Relaxed structures from a DFT study of an O vacancy near the interface of amorphous HfO2 on amorphous Al2O3

They can include metastable forms and reference structures, such as a clean host or a free molecule. Learned potentials proposed many of the starting structures, and made any amorphous part.

A periodic cell (Al104Hf80O315), relaxed in HSE06:
499
Lattice="11 11 0 -11 11 0 0 0 23.3476" pbc="T T T"
Al 3.32 7.169 0.009
Al 3.318 18.167 0.018
O 0.768 4.523 0.147
Hf 0.059 6.558 0.241
O 0.767 15.52 0.156
Hf 0.056 17.557 0.244
Hf 1.185 9.511 0.332
Hf 1.196 20.514 0.339
Hf -6.295 13.306 0.429
Hf 4.71 13.297 0.44
O -1.316 3.075 0.508
O 3.776 5.459 0.512
O -8.588 11.183 0.52
O 2.413 11.177 0.525
O -1.316 14.07 0.508
O 3.768 16.458 0.527
O -3.831 7.287 0.585
O 7.153 7.26 0.594
Hf -2.831 12.845 0.771
Hf 8.18 12.841 0.799
Hf -6.47 9.996 0.958
Hf 4.523 9.995 0.963
O -0.923 8.246 1.14
Hf 8.076 8.943 1.07
Hf -2.907 8.965 1.057
O -0.936 19.232 1.149
O 1.755 7.617 1.151
O 1.75 18.616 1.158
O -6.567 7.823 1.327
O 4.43 7.825 1.324
O -2.394 10.999 1.443
O 8.6 10.984 1.467
O -3.537 5 1.582
O -3.534 15.978 1.575
O 1.009 1.956 1.679
O 1.009 12.952 1.687
O -4.666 9.836 1.776
O 6.326 9.825 1.783
Hf -5.654 5.81 1.866
Hf 5.349 5.816 1.86
O -0.816 5.644 2.004
O 4.403 12.143 2
O -6.602 12.154 1.992
O -5.937 14.756 1.954
O 5.063 14.752 1.964
O -0.821 16.636 2.001
Hf 0.081 3.784 2.151
Hf 0.081 14.779 2.158
O 0.877 9.876 2.34
O 0.876 20.874 2.343
O -7.572 9.933 2.616
O 3.429 9.931 2.627
O -3.951 12.756 2.582
O 7.059 12.755 2.608
Hf -8.642 11.728 2.748
Hf 2.357 11.723 2.754
O 1.632 4.424 3.071
Hf 2.894 7.996 3.056
Hf -0.343 8.364 3.147
O -2.549 9.043 3.146
O 1.63 15.424 3.075
Hf 2.896 18.999 3.057
Hf -0.342 19.358 3.15
O 8.446 9.029 3.155
Hf -2.567 5.269 3.32
O 3.895 6.273 3.312
Hf -2.568 16.264 3.314
O 3.894 17.274 3.32
Hf -3.603 10.897 3.353
Hf 7.4 10.887 3.358
O -1.455 3.491 3.525
O -4.402 6.463 3.494
O -1.452 14.492 3.532
O -4.396 17.461 3.487
O 1.171 7.215 3.692
Hf -5.701 13.63 3.66
Hf 5.299 13.63 3.672
O 1.174 18.212 3.696
O -7.508 12.825 4.134
O 3.491 12.824 4.138
O -1.582 6.969 4.176
O -1.579 17.96 4.179
O -3.903 3.966 4.33
O -3.902 14.963 4.327
O -9.727 11.854 4.444
O 1.272 11.853 4.448
O -2.026 11.572 4.468
O 8.971 11.566 4.478
Hf 2.619 5.153 4.62
O -6.477 15.231 4.61
O 4.523 15.231 4.616
Hf 2.616 16.154 4.624
Hf -3.532 7.937 4.724
Hf 7.468 7.927 4.732
O 6.366 9.746 4.712
O -4.637 9.75 4.701
O -7.761 8.545 4.929
O 3.238 8.536 4.931
O -0.237 9.165 4.98
Hf 8.394 13.511 5.05
O -0.239 20.163 4.981
O -4.536 12.56 5.14
Hf -2.605 13.513 5.052
O 6.46 12.566 5.157
Hf -0.229 11.114 5.486
Hf 10.775 11.112 5.485
O 1.913 3.514 5.583
Hf -5.276 5.559 5.644
O 1.912 14.513 5.586
Hf -5.278 16.551 5.65
O -3.248 6.047 5.75
O -3.251 17.043 5.755
O -5.228 7.59 5.861
O 5.767 7.582 5.859
O 1.33 6.058 6.045
Hf -6.35 9.281 6.015
Hf 4.65 9.279 6.014
O 1.329 17.055 6.05
O -0.935 5.096 6.141
Hf -0.475 7.185 6.086
O -6.816 11.263 6.087
O 4.181 11.26 6.09
Hf -8.367 12.625 6.095
Hf 2.633 12.625 6.099
O -0.937 16.093 6.146
Hf -0.476 18.183 6.09
O -0.714 2.078 6.18
O -2.428 8.613 6.218
O 8.575 8.606 6.223
O -0.717 13.079 6.183
O 3.815 5.875 6.458
O 3.816 16.88 6.458
O -9.587 11.021 6.829
O 1.41 11.022 6.831
O -2.884 3.175 6.908
O -2.889 14.175 6.911
Hf 0.643 4.129 7.023
O -6.649 13.809 7.006
O 4.346 13.806 7.007
Hf 0.642 15.127 7.027
Hf -5.347 12.235 7.192
Hf 5.654 12.234 7.195
O 0.912 8.207 7.319
O 0.914 19.206 7.318
O -1.098 10.624 7.41
O 9.904 10.624 7.409
O -4.721 5.002 7.518
Hf -2.57 5.112 7.484
O -3.269 11.818 7.507
O 7.732 11.819 7.518
O -4.722 16.002 7.525
Hf -2.571 16.111 7.49
Hf -3.071 9.832 7.589
Hf 7.93 9.832 7.587
Hf 2.549 6.958 7.653
O -5.111 10.111 7.678
O 5.89 10.11 7.677
Hf 2.549 17.956 7.658
O 1.605 2.421 7.836
O -7.295 8.691 7.831
O 3.703 8.693 7.83
O 1.601 13.42 7.84
O -1.417 6.936 7.858
O -1.415 17.931 7.863
Hf -1.57 1.8 8.084
Hf -1.575 12.8 8.086
O -0.926 3.805 8.422
O 1.514 5.331 8.399
Hf 0.643 9.939 8.366
O -0.927 14.804 8.427
O 1.515 16.327 8.403
Hf 0.646 20.939 8.367
Hf -6.114 15.024 8.633
Hf 4.886 15.027 8.626
O -7.122 11.778 8.672
O 3.877 11.782 8.677
O -4.999 13.349 8.934
O 6.002 13.354 8.932
O 4.13 5.889 9.314
O 4.131 16.89 9.312
O -0.002 0.806 9.372
O -2.61 9.239 9.381
O 8.385 9.232 9.378
Hf -6.713 9.915 9.419
Hf 4.282 9.917 9.419
O -0.011 11.807 9.374
O -2.615 5.479 9.535
O -2.618 16.477 9.54
Hf -8.776 12.648 9.613
Hf 2.221 12.651 9.617
O 3.187 3.507 9.684
O -8.872 10.331 9.743
O 2.123 10.338 9.743
O 3.188 14.507 9.683
Hf -1.576 7.33 9.869
O 2.234 7.306 9.918
O -0.008 8.685 9.927
Hf -1.576 18.328 9.873
O 2.231 18.3 9.922
O -0.007 19.679 9.919
O -2.118 2.178 9.997
O -5.208 8.451 10.023
O 5.785 8.454 10.02
O -2.132 13.179 9.995
Hf 2.199 5.232 10.288
Hf 2.201 16.227 10.293
O -5.145 10.936 10.429
O 5.848 10.938 10.428
Hf -1.413 4.056 10.526
Hf -1.418 15.053 10.53
O 0.785 3.81 10.569
O 0.782 14.812 10.583
O -5.38 14.976 10.795
O 5.617 14.979 10.794
Hf -6.456 7.13 10.876
Hf 4.537 7.133 10.875
Hf -5.4 12.885 10.883
Hf 5.592 12.888 10.878
O -0.488 6.051 11.018
O -0.496 17.049 11.027
Hf -3.75 9.602 11.081
Hf 7.244 9.6 11.074
O -7.366 8.943 11.228
O 3.627 8.95 11.23
Hf -0.804 0.847 11.299
Hf -0.806 11.844 11.295
O -7.284 12.494 11.25
O 3.709 12.5 11.253
Hf 1.521 19.878 11.349
Hf 1.515 8.889 11.354
O -2.631 7.862 11.498
O -2.633 18.864 11.502
O 1.286 1.454 11.58
O 1.282 12.455 11.582
O -2.746 11.269 11.78
O 8.248 11.268 11.765
O -2.756 4.425 12.048
O 3.205 5.954 12.009
O -4.857 6.483 12.03
O 6.138 6.482 12.026
O 3.208 16.948 12.012
O -0.831 2.701 12.116
Al -4.485 4.739 12.06
O -0.015 10.127 12.12
O -0.844 13.689 12.115
O -2.756 15.427 12.056
Al -4.486 15.74 12.063
O -0.01 21.114 12.104
Al 0.871 3.18 12.228
Al 0.857 14.174 12.242
Al -8.263 12.21 12.731
Al 2.734 12.212 12.734
O -4.53 13.074 12.703
O 6.468 13.071 12.696
Al -0.26 6.266 12.773
O 1.109 7.444 12.824
Al -0.263 17.263 12.781
O 1.11 18.436 12.828
Al -3.514 7.315 12.98
O -4.162 9.08 13.007
O 6.826 9.081 12.999
Al -3.522 18.316 12.979
O 0.635 4.772 13.111
O 0.619 15.763 13.127
O -8.871 10.459 13.217
O 2.121 10.475 13.235
Al -2.877 12.325 13.344
Al 8.118 12.319 13.325
O 2.234 2.908 13.362
O 2.221 13.898 13.376
O -1.936 6.322 13.563
Al 2.731 6.609 13.627
O 4.25 11.645 13.643
O -1.942 17.324 13.577
Al 2.735 17.601 13.631
O -6.756 11.645 13.651
O -1.195 11.725 13.736
O 9.823 11.725 13.675
O -4.426 4.579 13.854
Al -10.663 10.662 13.872
Al 0.325 10.677 13.896
O -4.427 15.585 13.858
Al -2.635 4.531 13.972
O -7.468 8.191 13.997
O 3.53 8.199 13.997
Al -2.636 15.532 13.977
Al -5.374 12.539 14.196
Al 5.627 12.541 14.191
O -2.373 2.796 14.289
Al -7.426 10.017 14.262
Al 3.574 10.025 14.266
O -2.373 13.804 14.311
O 4.362 5.865 14.475
O -3.99 11.461 14.524
O 7.015 11.462 14.52
O 4.37 16.861 14.484
Al 1.508 4.085 14.678
O -4.25 7.301 14.745
O 6.744 7.299 14.74
Al -4.172 9.698 14.672
Al 6.825 9.697 14.664
Al 1.5 15.08 14.691
O 0.86 1.192 14.882
Al -0.783 2.107 14.904
O 0.844 12.199 14.925
Al -6.114 7.527 15.018
Al 4.881 7.529 15.016
Al -0.806 13.104 14.982
O 1.94 5.835 15.07
Al -5.635 15.601 15.12
Al 5.383 15.605 15.131
O 1.944 16.83 15.077
O -0.184 9.633 15.219
O -0.181 20.625 15.21
O -0.178 3.8 15.345
O -5.834 9.492 15.29
O 5.169 9.497 15.295
O -5.777 13.79 15.397
O 5.227 13.79 15.398
O -0.179 14.803 15.371
O -2.784 9.182 15.639
O 8.225 9.171 15.608
O -2.583 5.186 15.795
O -7.934 10.809 15.777
O 3.084 10.831 15.78
O -2.58 16.188 15.818
Al -2.8 7.306 15.893
Al -2.802 18.298 15.885
O 2.394 3.19 15.982
Al -8.815 12.341 16.032
Al 2.187 12.35 16.046
O 2.399 14.197 15.994
O -1.034 7.071 16.208
O -1.033 18.066 16.221
Al 9.319 10.409 16.345
O 9.648 12.204 16.316
Al -0.768 5.176 16.432
Al -1.713 10.45 16.387
O -1.351 12.247 16.433
Al 0.03 8.456 16.503
Al -0.766 16.168 16.453
Al 0.044 19.444 16.505
O -6.701 7.334 16.679
O 4.289 7.342 16.675
Al 2.256 6.257 16.805
Al 2.27 17.25 16.81
O -5.172 15.893 16.862
O 5.846 15.885 16.877
Al -6.67 10.299 17.001
Al 4.338 10.315 17.004
O 1.602 7.918 17.152
Al -5.482 13.378 17.166
Al 5.517 13.393 17.167
O 1.612 18.911 17.154
Al -3.37 4.665 17.332
O 0.713 5.497 17.347
Al -3.412 15.637 17.307
O -5.712 11.711 17.363
O 5.324 11.716 17.374
O -3.752 13.845 17.376
O 7.253 13.852 17.364
O 0.72 16.494 17.361
O -3.648 7.158 17.483
O -3.662 18.2 17.47
O -0.665 9.697 17.635
O -3.007 10.997 17.615
O 8.011 10.982 17.593
Al 8.519 12.656 17.557
O -0.655 20.695 17.628
O -8.527 12.546 17.74
O 2.509 12.552 17.749
Al 2.531 3.383 17.772
Al -5.391 7.615 17.804
Al 5.596 7.627 17.8
Al -2.438 12.688 17.772
Al 2.558 14.386 17.781
O -1.416 4.381 17.939
O 3.175 5.171 17.883
O 3.192 16.172 17.896
O -5.491 9.327 18.016
O 5.503 9.338 18.026
O -1.376 15.314 17.966
O -8.054 10.066 18.199
O 2.946 10.073 18.195
Al 4.881 4.984 18.431
O -6.6 14.168 18.398
O 4.418 14.17 18.413
Al 4.904 15.983 18.45
Al 2.11 8.657 18.68
Al -4.16 10.268 18.678
Al 6.839 10.288 18.668
Al 2.105 19.655 18.685
O 1.168 3.54 18.947
Al 0.159 5.042 19.025
O 1.204 14.534 18.964
Al 0.181 16.012 19.031
O -3.375 16.164 19.022
O -1.867 2.055 19.129
O -3.384 5.131 19.071
O -5.687 6.585 19.17
O 5.297 6.582 19.155
Al -0.29 10.387 19.219
Al -8.316 11.508 19.242
Al 2.7 11.51 19.246
Al -2.997 18.017 19.237
Al -0.309 21.376 19.231
Al -2.994 6.986 19.266
O -1.276 6.891 19.509
O -3.363 8.879 19.49
O 7.643 8.902 19.48
O 0.868 11.649 19.548
O -1.286 17.889 19.51
Al -2.18 3.845 19.582
O -10.141 11.63 19.556
Al -2.201 14.893 19.564
O 0.677 8.995 19.674
O 0.667 19.981 19.67
O 3.055 7.931 19.944
O 3.044 18.92 19.95
O 1.12 6.259 19.953
O 1.105 17.237 19.978
O -4.318 11.413 20.095
O 6.703 11.445 20.087
Al 1.006 2.304 20.196
Al 1.038 13.308 20.22
O -5.639 15.444 20.244
O -8.242 12.995 20.274
O 2.78 12.987 20.293
O 5.356 15.448 20.269
O -1.532 10.837 20.355
O 9.453 10.793 20.387
Al -2.742 12.297 20.432
Al -7.02 14.22 20.37
Al 3.989 14.223 20.394
O -0.729 4.229 20.543
Al 0.007 7.558 20.451
O -7.224 10.644 20.533
O 3.793 10.649 20.526
Al 8.267 12.286 20.523
O -0.738 15.173 20.535
Al -0.003 18.549 20.455
Al 2.696 6.321 20.771
O -3.17 14.042 20.774
Al 2.688 17.313 20.785
O 7.843 14.047 20.856
Al -5.27 6.105 20.975
Al 5.731 6.105 20.954
O -3.739 7.007 20.987
O -3.746 18.015 20.954
O 2.996 4.545 21.109
Al -7.023 8.893 21.14
Al 3.988 8.898 21.135
O 2.988 15.537 21.126
Al -3.756 8.747 21.198
Al 7.251 8.749 21.186
Al -5.725 11.316 21.25
Al 5.289 11.32 21.252
O -5.928 13.258 21.402
O 5.081 13.263 21.428
O 5.668 9.394 21.539
O -5.345 9.381 21.554
Al -4.608 14.498 21.607
Al 6.398 14.506 21.643
O -6.676 6.974 21.71
O 4.333 6.979 21.702
O 0.497 2.425 21.909
O 0.517 13.426 21.924
Al 9.543 10.641 22.13
Al -1.465 10.686 22.107
O 0.078 8.077 22.16
O 0.069 19.077 22.163
O 8.479 12.023 22.303
O -2.528 12.066 22.253
Al -0.614 3.879 22.352
O -4.588 5.116 22.396
O 1.953 6.355 22.42
O 8.389 9.323 22.422
O -2.603 9.354 22.404
Al -0.606 14.867 22.36
O -4.565 16.11 22.359
O 1.949 17.353 22.432
O -1.546 5.539 22.722
O -1.542 16.529 22.71
O -7.874 8.977 22.782
O 3.13 8.98 22.775
Al 2.52 4.581 22.885
O -10.927 10.954 22.885
O 0.07 10.959 22.875
Al 2.519 15.577 22.902
O -5.829 11.416 23.025
O 5.172 11.409 23.028
O -8.159 13.821 23.223
O 2.847 13.819 23.241
Al 1.364 1.581 23.286
Al -3.212 5.745 23.325
Al 1.373 12.579 23.299
O 6.635 13.744 23.302
O -4.372 13.752 23.268
Al -3.21 16.725 23.323
